Relaxed surfaces of SrO3 (Aea2)

Miller indices refer to the conventional cell with roughly a = 6.0 Å, b = 6.6 Å, c = 6.0 Å. A slab's termination, or an adsorbate's site, needn't be the most stable one. Unless it was free, the lattice is the bulk crystal's, which may come from another functional.

A (100) slab (18 O and 6 Sr atoms), relaxed in r2SCAN:
24
Lattice="4.4192 0 0 -0.4104 4.4001 0 0 0 31.4616" pbc="T T F"
O 0.797 4.3 7.797
Sr 1.98 2.219 8.466
O 3.948 4.281 8.475
O 4.179 1.19 9.105
O 1.776 3.322 10.654
Sr 4.416 0.002 11.318
O 1.908 2.061 11.36
O 3.178 2.08 12.053
O 0.737 4.282 13.555
Sr 1.993 2.198 14.266
O 3.889 4.278 14.261
O 4.186 1.14 14.967
O 1.771 3.34 16.494
O 1.884 2.078 17.2
Sr 3.997 4.398 17.195
O 3.151 2.082 17.906
O 0.763 4.28 19.409
Sr 2.001 2.202 20.143
O 3.912 4.261 20.101
O 4.19 1.122 20.807
O 1.764 3.39 22.357
Sr 4.395 0.019 22.996
O 1.943 2.081 22.987
O 3.211 2.1 23.665

A (010) slab (24 O and 8 Sr atoms), relaxed in r2SCAN:
32
Lattice="5.9524 0 0 0 5.8624 0 0 0 27.0716" pbc="T T F"
O 0.755 3.618 7.771
O 3.731 5.176 7.771
O 2.867 0.062 8.639
O 5.843 2.869 8.639
Sr 3.002 2.964 8.674
Sr 0.025 5.83 8.674
O 3.719 0.758 9.613
O 0.743 2.173 9.613
O 3.625 3.649 10.977
O 0.648 5.144 10.977
Sr 2.939 0.021 11.896
O 2.775 2.941 11.918
Sr 5.915 2.91 11.896
O 5.751 5.852 11.918
O 0.66 0.689 12.846
O 3.636 2.242 12.846
O 0.66 3.62 14.225
O 3.636 5.174 14.225
O 2.775 0.01 15.154
O 5.751 2.921 15.154
Sr 2.939 2.952 15.176
Sr 5.915 5.842 15.176
O 3.625 0.718 16.095
O 0.648 2.213 16.095
O 3.719 3.69 17.458
O 0.743 5.104 17.458
Sr 3.002 0.033 18.398
Sr 0.025 2.898 18.398
O 2.867 2.993 18.432
O 5.843 5.8 18.432
O 0.755 0.687 19.301
O 3.731 2.245 19.301

A (120) slab (48 O and 16 Sr atoms), relaxed in r2SCAN with the first 28 atoms held:
64
Lattice="7.3415 0 0 -2.5154 10.8827 0 0 0 26.8144" pbc="T T F"
O 2.788 1.255 11.505
O 5.201 6.697 11.505
O 0.821 5.383 11.713
O 3.234 10.825 11.713
O 2.158 2.472 11.98
Sr 3.299 5.045 11.98
O 4.571 7.913 11.98
Sr -1.63 10.486 11.98
O 5.213 3.436 12.248
O 0.285 8.877 12.248
O 0.833 2.122 12.456
O 3.246 7.564 12.456
Sr 4.433 1.286 13.407
O 5.705 4.154 13.407
Sr -0.495 6.728 13.407
O 0.777 9.596 13.407
O 2.541 4.621 14.359
O 4.954 10.062 14.359
O 5.503 3.307 14.567
O 0.574 8.749 14.567
O 6.839 0.396 14.834
Sr 0.639 2.969 14.834
O 1.911 5.837 14.834
Sr 3.052 8.41 14.834
O 2.553 1.36 15.101
O 4.966 6.801 15.101
O 5.514 0.046 15.309
O 0.586 5.488 15.309
O 4.45 8.355 7.499
Sr 4.528 10.771 8.222
O 0.456 8.626 8.594
O 5.227 3.349 8.673
O 3.779 8.367 8.715
O -0.298 9.776 8.837
O 0.847 1.719 8.935
Sr -1.483 7.047 9.045
O 4.691 4.55 9.114
Sr 3.108 1.867 9.161
O 0.43 5.5 9.445
O 4.956 0.181 9.52
O 3.393 4.372 9.588
O -1.322 9.468 9.794
Sr -0.222 3.228 10.391
O 0.911 6.214 10.541
Sr 2.113 8.742 10.502
O 5.714 0.824 10.571
O 3.176 1.976 16.238
O 5.62 7.4 16.231
Sr 4.156 4.594 16.316
Sr -0.859 10.046 16.489
O 2.155 7.939 17.047
O 0.158 2.403 17.207
O 3.141 1.109 17.31
O 5.487 6.482 17.34
O -0.504 3.576 17.566
Sr 5.624 0.702 17.684
Sr 0.56 6.145 17.737
O 1.598 9.004 17.862
O 4.602 9.872 17.929
O 5.536 3.296 17.964
O 2.873 5.423 18.224
O 0.299 8.631 18.251
Sr 3.963 7.829 18.704
O 2.367 5.985 19.393

A (001) slab (24 O and 8 Sr atoms), relaxed in r2SCAN with the first 16 atoms held:
32
Lattice="5.8624 0 0 0 6.5334 0 0 0 25.185" pbc="T T F"
O 2.931 0 10.676
O 0 3.267 10.676
Sr 0 0 10.838
Sr 2.931 3.267 10.838
O 2.228 0.936 11.533
O 5.16 2.331 11.533
O 0.703 4.202 11.533
O 3.634 5.598 11.533
O 0 0 13.652
O 2.931 3.267 13.652
Sr 2.931 0 13.814
Sr 0 3.267 13.814
O 0.703 0.936 14.509
O 3.634 2.331 14.509
O 2.228 4.202 14.509
O 5.16 5.598 14.509
O 0 0 7.658
O 2.931 3.267 7.658
Sr 2.931 0 8.008
Sr 0 3.267 8.008
O 0.706 0.945 8.526
O 3.637 2.321 8.526
O 2.225 4.212 8.526
O 5.156 5.588 8.526
O 2.931 0 16.498
O 0 3.267 16.498
Sr 0 0 16.856
Sr 2.931 3.267 16.856
O 2.239 0.935 17.305
O 5.17 2.332 17.305
O 0.692 4.202 17.305
O 3.623 5.599 17.305
